Relaxed structures from a DFT study of O on Te's site at the perfect screw dislocation in CdTe (F-43m)

They can include metastable forms and reference structures, such as a clean host or a free molecule. Learned potentials proposed many of the starting structures, and made any amorphous part.

The defect in the dipole's cell (Cd288OTe287, charge -2), relaxed in r2SCAN:
576
Lattice="24.4714 -22.6404 2.3182 23.7863 22.6404 -2.3204 0 0 18.5481" pbc="T T T"
Cd 16.931 11.818 -0.897
Cd 33.029 11.856 -0.886
Te 16.942 14.647 -0.9
Cd 22.298 7.974 -0.653
Cd 30.339 8.066 -0.749
Te 22.31 10.809 -0.68
Te 30.352 10.902 -0.703
Te 27.672 7.096 -0.636
Cd 24.976 11.779 -0.621
Te 24.977 14.612 -0.493
Cd 19.613 15.502 -0.545
Cd 27.64 15.588 -0.522
Te 19.559 18.321 -0.294
Te 27.579 18.418 -0.254
Cd 22.206 19.301 -0.193
Te 2.27 -0.483 0.232
Cd 4.925 0.504 0.282
Cd 44.996 0.292 0.353
Te 36.189 -4.129 0.5
Cd 14.457 -3.306 0.484
Te 42.342 -0.736 0.499
Te 10.306 -0.435 0.503
Te 4.893 3.332 0.551
Cd 7.559 4.291 0.748
Cd 36.052 -6.984 0.85
Cd 39.815 4.164 0.827
Te 7.568 7.127 0.797
Te 39.741 7.012 0.998
Cd 38.957 -3.901 1.112
Cd 10.254 8.04 1.066
Cd 12.929 11.851 1.097
Te 37.041 3.451 1.184
Te 12.942 3.259 1.279
Te 15.601 7.043 1.315
Cd 34.349 8.083 1.31
Cd 11.923 -6.962 1.411
Cd 12.926 0.419 1.403
Te 18.28 10.818 1.425
Te 34.363 10.916 1.423
Cd 15.623 4.2 1.521
Cd 18.278 7.981 1.523
Te 9.248 -7.945 1.617
Te 31.68 7.14 1.569
Cd 20.961 11.729 1.638
Cd 28.999 11.83 1.629
Te 11.933 -4.126 1.724
Te 20.985 3.251 1.732
Cd 31.665 4.311 1.672
Te 23.653 7.051 1.674
Cd 26.321 8.021 1.685
Te 26.331 10.857 1.694
Te 29.01 3.331 1.81
Cd 23.653 4.216 1.812
Te 20.979 14.558 1.751
Te 28.998 14.665 1.782
Cd 23.635 15.539 1.839
Te 18.352 -0.565 1.856
Te 34.212 -0.482 1.945
Cd 36.654 0.822 1.877
Cd 6.454 -3.238 1.975
Cd 21.01 0.418 1.986
Te 26.378 -0.486 2.103
Cd 29.027 0.505 2.082
Te 23.575 18.365 2.103
Cd 26.23 19.35 2.094
Te 23.896 -4.272 2.491
Cd 18.527 -3.35 2.522
Cd 26.562 -3.301 2.518
Te 46.497 -0.535 2.61
Te 6.287 -0.446 2.578
Cd 0.896 0.452 2.562
Te 32.05 -4.185 2.655
Cd 23.953 -18.472 2.842
Te 29.351 -7.984 2.844
Cd 23.958 -7.099 2.778
Te 15.873 -4.298 2.811
Cd 34.765 -3.221 2.77
Cd 40.969 0.354 2.847
Cd 8.935 0.532 2.827
Te 21.294 -19.484 2.927
Te 26.674 -11.796 2.943
Te 21.293 -8.069 2.857
Cd 43.76 4.154 2.933
Te 23.983 -15.625 2.969
Cd 26.65 -14.638 2.97
Cd 21.304 -10.905 2.983
Cd 29.348 -10.824 3.015
Cd 32.027 -7.021 2.977
Cd 18.635 -14.693 3.101
Cd 15.928 -7.118 3.112
Te 41.084 3.201 3.138
Te 8.918 3.357 3.075
Te 18.632 -11.855 3.157
Te 34.726 -11.758 3.228
Te 37.415 -7.951 3.218
Te 38.372 -0.683 3.344
Cd 38.413 8.01 3.344
Te 11.591 7.064 3.408
Te 14.258 10.847 3.442
Cd 13.263 -10.808 3.521
Cd 11.594 4.221 3.567
Cd 35.668 4.36 3.566
Te 35.701 7.173 3.621
Cd 14.268 8.007 3.615
Te 13.258 -7.969 3.689
Cd 40.104 -7.041 3.736
Cd 16.939 11.752 3.734
Te 16.948 14.586 3.741
Te 40.005 -4.203 3.808
Te 14.31 -0.652 3.846
Cd 33.027 11.865 3.771
Te 16.955 3.214 3.868
Te 19.623 7.021 3.857
Cd 30.335 8.078 3.9
Te 30.35 10.913 3.942
Cd 7.887 -7.02 3.964
Te 33.031 3.351 3.961
Cd 19.624 4.182 4.03
Te 27.669 7.102 4.008
Cd 22.298 7.969 3.987
Te 22.31 10.805 3.963
Cd 24.977 11.777 4.018
Cd 16.954 0.365 4.128
Te 25.003 3.292 4.147
Cd 27.665 4.268 4.127
Cd 19.617 15.511 4.052
Cd 27.643 15.588 4.121
Cd 10.471 -3.177 4.168
Te 24.978 14.612 4.154
Te 7.822 -4.182 4.259
Cd 42.681 -3.367 4.335
Te 22.371 -0.515 4.34
Cd 32.97 0.518 4.304
Te 19.578 18.334 4.324
Te 30.34 -0.467 4.427
Cd 25.029 0.462 4.4
Te 27.585 18.418 4.394
Cd 22.232 19.307 4.437
Te 27.938 -4.235 4.85
Cd 22.535 -3.327 4.786
Te 2.286 -0.478 4.847
Te 19.879 -4.303 4.857
Cd 30.618 -3.272 4.92
Cd 4.94 0.505 4.912
Cd 45.124 0.395 4.956
Te 25.342 -19.358 5.148
Te 25.313 -8.032 5.106
Cd 27.982 -7.064 5.143
Cd 14.456 -3.304 5.124
Te 42.468 -0.586 5.067
Te 10.306 -0.438 5.141
Cd 28.007 -18.384 5.189
Cd 19.946 -7.127 5.171
Te 36.061 -4.153 5.199
Te 4.895 3.332 5.185
Te 28.012 -15.547 5.291
Cd 22.643 -14.677 5.291
Te 22.653 -11.837 5.299
Te 30.698 -11.748 5.35
Cd 25.322 -10.868 5.254
Te 33.385 -7.961 5.321
Te 19.973 -15.643 5.406
Cd 30.685 -14.586 5.42
Te 17.28 -8.068 5.422
Cd 7.561 4.286 5.383
Te 7.564 7.121 5.432
Cd 17.289 -10.901 5.486
Cd 33.379 -10.803 5.521
Cd 36.069 -7.001 5.505
Cd 39.753 4.211 5.475
Cd 37.118 0.53 5.642
Te 39.743 7.049 5.645
Cd 10.249 8.027 5.702
Cd 12.921 11.81 5.74
Te 14.605 -11.789 5.81
Te 37.054 3.351 5.804
Te 12.942 3.25 5.92
Cd 12.926 0.412 6.043
Te 15.603 7.029 5.96
Cd 34.357 8.079 5.982
Cd 11.924 -6.958 6.052
Te 18.282 10.8 6.071
Te 34.368 10.912 6.073
Cd 38.604 -3.189 6.174
Cd 15.624 4.188 6.161
Te 31.684 7.138 6.206
Cd 18.281 7.964 6.163
Te 9.247 -7.936 6.265
Cd 31.681 4.305 6.28
Te 23.65 7.051 6.317
Cd 26.318 8.024 6.329
Te 26.325 10.861 6.339
Cd 20.955 11.741 6.271
Cd 28.994 11.832 6.276
Te 11.932 -4.123 6.368
Te 20.981 3.258 6.374
Te 29.019 3.332 6.445
Te 20.955 14.574 6.376
Te 28.993 14.668 6.43
Te 18.351 -0.561 6.498
Te 34.474 -0.393 6.537
Cd 23.651 4.216 6.457
Cd 23.618 15.543 6.476
Cd 6.461 -3.238 6.618
Cd 21.009 0.424 6.633
Te 26.374 -0.483 6.742
Cd 29.021 0.505 6.729
Cd 26.226 19.35 6.738
Te 23.567 18.37 6.751
Te 23.887 -4.273 7.12
Cd 26.55 -3.301 7.131
Cd 18.53 -3.348 7.163
Te 46.552 -0.523 7.218
Te 6.29 -0.445 7.215
Cd 0.947 0.463 7.189
Te 31.958 -4.188 7.294
Cd 23.959 -7.1 7.413
Te 15.876 -4.297 7.45
Cd 34.607 -3.161 7.389
Cd 41.084 0.346 7.435
Cd 23.994 -18.433 7.481
Te 21.293 -8.065 7.493
Te 29.344 -7.983 7.481
Cd 8.939 0.531 7.466
Te 21.329 -19.407 7.557
Te 23.995 -15.594 7.606
Cd 26.664 -14.624 7.609
Te 26.673 -11.785 7.582
Cd 21.308 -10.9 7.619
Cd 32.022 -7.025 7.612
Cd 18.642 -14.681 7.74
Cd 29.346 -10.82 7.655
Te 41.087 3.198 7.747
Te 8.919 3.356 7.713
Te 18.635 -11.844 7.794
Cd 15.931 -7.117 7.751
Te 38.45 -0.67 7.789
Te 34.715 -11.773 7.862
Te 37.398 -7.994 7.867
Te 11.589 7.061 8.047
Cd 38.402 8.007 7.994
Te 14.257 10.835 8.088
Cd 13.267 -10.811 8.162
Cd 11.594 4.219 8.206
Cd 35.709 4.253 8.175
Te 13.261 -7.971 8.327
Te 35.718 7.091 8.256
Cd 14.267 7.998 8.258
Cd 40.076 -7.132 8.375
Te 40.091 -4.304 8.422
Cd 16.943 11.731 8.384
Cd 33.032 11.855 8.42
Te 16.941 14.562 8.395
Te 14.306 -0.652 8.488
Te 16.952 3.217 8.513
Te 19.614 7.032 8.51
Cd 30.342 8.066 8.54
Cd 7.883 -7.018 8.613
Te 33.035 3.366 8.589
Te 27.673 7.097 8.646
Cd 22.29 7.979 8.624
Te 22.296 10.816 8.601
Te 30.353 10.903 8.579
Cd 19.619 4.191 8.672
Cd 24.964 11.787 8.658
Cd 19.605 15.506 8.695
Cd 10.46 -3.177 8.813
Cd 16.95 0.367 8.769
Cd 33.051 0.537 8.823
Te 25.011 3.287 8.786
Cd 27.676 4.262 8.763
Te 24.959 14.622 8.796
Cd 27.625 15.596 8.761
Te 7.81 -4.181 8.913
Cd 42.719 -3.363 8.985
Te 22.382 -0.516 8.98
Te 30.404 -0.447 9.036
Te 19.565 18.325 8.991
Cd 25.043 0.456 9.052
Te 27.55 18.423 9.057
Cd 22.218 19.3 9.091
Cd 22.546 -3.327 9.428
Te 19.887 -4.302 9.496
Te 27.883 -4.238 9.484
Cd 30.536 -3.254 9.545
Te 2.297 -0.475 9.491
Te 42.572 -0.581 9.646
Cd 45.216 0.419 9.567
Cd 4.95 0.508 9.552
Te 25.308 -8.03 9.744
Te 25.359 -19.348 9.786
Cd 28.023 -18.376 9.828
Cd 19.947 -7.127 9.81
Cd 27.979 -7.067 9.782
Te 36.094 -4.131 9.752
Cd 14.458 -3.306 9.761
Te 10.299 -0.437 9.788
Te 4.901 3.335 9.826
Cd 19.971 -18.478 9.893
Te 28.019 -15.541 9.93
Cd 22.644 -14.671 9.932
Te 22.65 -11.832 9.938
Cd 25.32 -10.866 9.895
Te 19.974 -15.635 10.046
Te 30.699 -11.745 9.987
Te 33.381 -7.963 9.953
Cd 7.566 4.289 10.022
Cd 30.692 -14.582 10.058
Cd 17.288 -10.905 10.126
Te 17.281 -8.07 10.061
Cd 36.049 -6.956 10.121
Cd 39.769 4.165 10.106
Te 7.565 7.124 10.072
Cd 33.382 -10.804 10.158
Cd 37.023 0.377 10.197
Te 39.738 7.008 10.281
Cd 10.249 8.03 10.341
Te 37.086 3.215 10.418
Cd 12.908 11.817 10.372
Te 14.603 -11.794 10.455
Te 12.941 3.256 10.562
Te 15.6 7.042 10.61
Cd 34.385 8.029 10.609
Cd 11.926 -6.964 10.691
Cd 38.769 -3.316 10.721
Cd 12.92 0.416 10.683
Te 34.375 10.871 10.709
Cd 15.621 4.199 10.804
Te 31.696 7.126 10.845
Cd 18.273 7.994 10.815
Te 18.262 10.833 10.751
Te 9.25 -7.946 10.904
Cd 31.687 4.293 10.916
Te 23.647 7.054 10.948
Cd 20.947 11.742 10.918
Cd 28.993 11.83 10.905
Te 11.935 -4.128 11.003
Te 20.982 3.254 11.007
Cd 26.314 8.024 10.959
Te 26.325 10.859 10.967
Te 20.944 14.575 11.02
Te 18.349 -0.566 11.134
Te 34.424 -0.44 11.135
Te 29.028 3.322 11.084
Cd 23.649 4.219 11.086
Te 28.993 14.665 11.057
Cd 23.603 15.557 11.123
Cd 6.43 -3.235 11.267
Cd 21.005 0.419 11.265
Te 26.422 -0.48 11.382
Cd 29.086 0.492 11.359
Te 23.49 18.377 11.445
Cd 26.158 19.349 11.398
Te 23.897 -4.269 11.769
Cd 18.53 -3.353 11.8
Cd 26.562 -3.296 11.801
Cd 0.956 0.464 11.834
Te 31.881 -4.214 11.893
Cd 34.522 -3.228 11.886
Te 46.563 -0.525 11.863
Te 6.277 -0.442 11.867
Cd 41.182 0.287 12.005
Cd 24.006 -18.423 12.118
Te 21.293 -8.067 12.132
Te 29.336 -7.99 12.12
Cd 23.958 -7.097 12.053
Te 15.876 -4.302 12.087
Cd 8.927 0.535 12.11
Te 21.341 -19.394 12.191
Te 24 -15.587 12.245
Cd 26.671 -14.621 12.249
Te 26.673 -11.784 12.221
Cd 32.016 -7.043 12.247
Te 38.601 -0.852 12.173
Cd 43.748 4.145 12.212
Cd 21.302 -10.903 12.26
Cd 29.347 -10.825 12.296
Cd 18.631 -14.694 12.381
Te 18.63 -11.855 12.434
Cd 15.929 -7.123 12.39
Te 41.088 3.145 12.385
Te 8.918 3.362 12.355
Te 34.706 -11.771 12.504
Te 37.371 -7.99 12.489
Cd 38.404 7.977 12.627
Te 11.592 7.077 12.687
Te 14.252 10.876 12.731
Cd 13.264 -10.82 12.805
Cd 11.592 4.232 12.846
Cd 35.725 4.154 12.766
Te 35.734 7.013 12.886
Cd 14.264 8.033 12.902
Te 13.261 -7.979 12.966
Cd 33.029 11.855 13.035
Cd 40.06 -7.23 13.055
Te 40.071 -4.41 13.104
Te 14.307 -0.653 13.124
Te 16.954 3.215 13.148
Te 19.621 7.025 13.14
Cd 16.924 11.795 13.072
Te 16.903 14.635 13.129
Cd 7.881 -7.017 13.243
Te 33.044 3.349 13.233
Cd 30.336 8.067 13.163
Te 22.304 10.813 13.235
Te 30.351 10.903 13.209
Cd 19.622 4.185 13.305
Te 27.669 7.097 13.276
Cd 22.294 7.977 13.261
Cd 24.971 11.783 13.289
Cd 19.594 15.512 13.33
Cd 10.466 -3.176 13.443
Cd 16.95 0.365 13.405
Te 25.005 3.287 13.415
Cd 27.668 4.263 13.387
Te 24.967 14.615 13.422
Cd 27.632 15.589 13.392
Te 7.816 -4.18 13.538
Cd 33.111 0.53 13.468
Te 22.382 -0.519 13.609
Cd 42.659 -3.405 13.655
Te 30.455 -0.458 13.688
Cd 25.041 0.456 13.666
Te 19.387 18.312 13.731
Te 27.57 18.418 13.666
Cd 22.056 19.287 13.779
Te 19.884 -4.308 14.135
Te 27.934 -4.226 14.142
Cd 22.541 -3.331 14.069
Cd 30.612 -3.265 14.232
Te 2.265 -0.476 14.158
Cd 45.213 0.401 14.212
Cd 4.923 0.51 14.202
Te 35.904 -4.122 14.283
Te 42.572 -0.609 14.285
Te 25.363 -19.346 14.425
Te 25.311 -8.028 14.383
Cd 19.943 -7.133 14.449
Cd 27.981 -7.058 14.421
Cd 14.457 -3.306 14.397
Te 10.301 -0.437 14.422
Cd 28.026 -18.372 14.468
Cd 25.318 -10.864 14.533
Cd 38.358 -2.685 14.545
Te 4.901 3.34 14.467
Te 28.027 -15.535 14.57
Cd 22.639 -14.677 14.57
Te 22.649 -11.836 14.576
Te 30.713 -11.735 14.628
Te 33.404 -7.938 14.592
Te 19.971 -15.65 14.683
Cd 30.7 -14.573 14.701
Te 17.278 -8.081 14.699
Cd 7.567 4.31 14.661
Te 7.59 7.149 14.711
Cd 17.282 -10.917 14.766
Cd 33.393 -10.779 14.805
Cd 36.095 -6.955 14.784
Cd 39.823 4.145 14.763
Te 39.744 6.989 14.921
Cd 10.273 8.091 14.975
Cd 12.975 11.983 15.005
Te 14.6 -11.821 15.092
Te 37.088 3.291 15.137
Te 12.942 3.257 15.196
Te 15.603 7.042 15.238
Cd 34.373 8.041 15.191
Cd 11.924 -6.963 15.324
Cd 12.921 0.417 15.318
Te 34.369 10.88 15.326
Cd 15.622 4.2 15.437
Cd 18.281 7.976 15.446
Te 18.287 10.811 15.373
Te 9.249 -7.947 15.532
Cd 31.669 4.299 15.547
Te 31.69 7.129 15.47
Cd 20.961 11.754 15.549
Cd 28.995 11.828 15.539
Te 11.934 -4.128 15.636
Te 20.983 3.252 15.642
Te 23.651 7.05 15.584
Cd 26.318 8.022 15.595
Te 26.327 10.857 15.602
Te 29.015 3.323 15.71
Cd 23.651 4.215 15.722
Te 20.949 14.579 15.656
Te 28.997 14.663 15.69
Te 18.352 -0.566 15.768
Cd 36.937 0.609 15.832
Cd 23.61 15.538 15.751
Cd 6.445 -3.233 15.889
Te 34.346 -0.447 15.897
Cd 21.011 0.418 15.898
Te 26.397 -0.487 16.004
Cd 29.051 0.493 15.956
Te 23.542 18.365 16.014
Cd 26.201 19.347 16.003
Te 23.9 -4.273 16.405
Cd 18.528 -3.352 16.436
Cd 26.566 -3.302 16.436
Te 6.282 -0.442 16.498
Cd 0.878 0.437 16.496
Te 31.995 -4.188 16.589
Cd 34.686 -3.233 16.648
Te 46.471 -0.54 16.559
Cd 41.152 0.2 16.648
Cd 23.957 -7.101 16.692
Te 15.875 -4.302 16.723
Cd 8.93 0.54 16.742
Te 21.334 -19.409 16.829
Cd 23.998 -18.429 16.754
Te 21.292 -8.073 16.77
Te 29.344 -7.981 16.756
Te 23.997 -15.593 16.882
Cd 26.667 -14.622 16.885
Te 26.675 -11.783 16.857
Cd 21.301 -10.909 16.898
Cd 29.349 -10.818 16.929
Cd 32.022 -7.028 16.879
Te 38.7 -1.206 16.9
Cd 43.741 4.111 16.859
Cd 18.635 -14.704 17.02
Cd 15.927 -7.123 17.023
Te 41.086 3.071 17.038
Te 8.92 3.366 16.988
Te 18.63 -11.865 17.073
Te 34.777 -11.701 17.137
Te 37.529 -7.799 17.135
Te 11.595 7.084 17.316
Cd 38.411 7.998 17.255
Te 14.26 10.887 17.344
Cd 13.261 -10.819 17.432
Cd 35.647 4.312 17.41
Cd 11.593 4.239 17.476
Te 35.705 7.132 17.518
Cd 14.267 8.044 17.522
Te 13.259 -7.979 17.599
Cd 40.194 -6.642 17.684
Te 14.309 -0.653 17.757
Te 16.955 3.214 17.781
Te 19.626 7.019 17.775
Cd 7.884 -7.018 17.873
Te 33.007 3.38 17.877
Cd 19.624 4.18 17.942
Cd 16.953 0.365 18.038
Cd 27.669 4.261 18.027
Cd 10.468 -3.173 18.077
Cd 32.935 0.567 18.135
Te 25.007 3.287 18.053
Te 7.819 -4.181 18.168
Te 22.382 -0.518 18.245
O 40.398 -4.6 18.29
Te 30.335 -0.476 18.323
Cd 25.043 0.456 18.302
Cd 42.294 -3.615 18.401
Cd 22.542 -3.329 18.702
Te 19.884 -4.305 18.769
Te 27.936 -4.235 18.777
Cd 30.614 -3.277 18.879
Te 25.311 -8.035 19.02
Te 25.338 -19.367 19.065
Cd 28.004 -18.387 19.104
Cd 19.945 -7.13 19.084
Cd 27.981 -7.066 19.06
Te 28.018 -15.548 19.204
Cd 22.63 -14.693 19.209
Te 22.646 -11.85 19.213
Cd 25.315 -10.873 19.17
Te 33.387 -7.955 19.226
Te 19.964 -15.679 19.323
Cd 30.69 -14.582 19.332
Te 30.709 -11.743 19.259
Te 17.279 -8.074 19.334
Cd 17.285 -10.907 19.398
Cd 33.393 -10.801 19.43
Te 14.602 -11.802 19.724
